Relaxed surfaces of SrRuP (P4/nmm)

Miller indices refer to the conventional cell with roughly a = 4.0 Å, c = 8.8 Å. A slab's termination, or an adsorbate's site, needn't be the most stable one. Unless it was free, the lattice is the bulk crystal's, which may come from another functional.

A (001) slab with CO added as an adsorbate (COP8Ru8Sr8), relaxed in RPBE with the first 16 atoms held:
26
Lattice="8.0158 0 0 0 8.0158 0 0 0 20.8546" pbc="T T F"
Sr 1.002 1.002 6.494
Sr 5.01 1.002 6.494
Sr 1.002 5.01 6.494
Sr 5.01 5.01 6.494
P 3.006 3.006 7.954
P 7.014 3.006 7.954
P 3.006 7.014 7.954
P 7.014 7.014 7.954
Ru 3.006 1.002 9.177
Ru 7.014 1.002 9.177
Ru 1.002 3.006 9.177
Ru 5.01 3.006 9.177
Ru 3.006 5.01 9.177
Ru 7.014 5.01 9.177
Ru 1.002 7.014 9.177
Ru 5.01 7.014 9.177
P 0.996 1.002 10.368
P 5.008 1.002 10.403
P 1.006 5.01 10.396
P 5.01 5.01 10.409
Sr 3.004 2.961 11.887
Sr 7.064 2.971 11.915
Sr 7.064 7.049 11.915
Sr 3.004 7.059 11.887
C 1.1 1.002 12.27
O 7.956 1.002 13.002
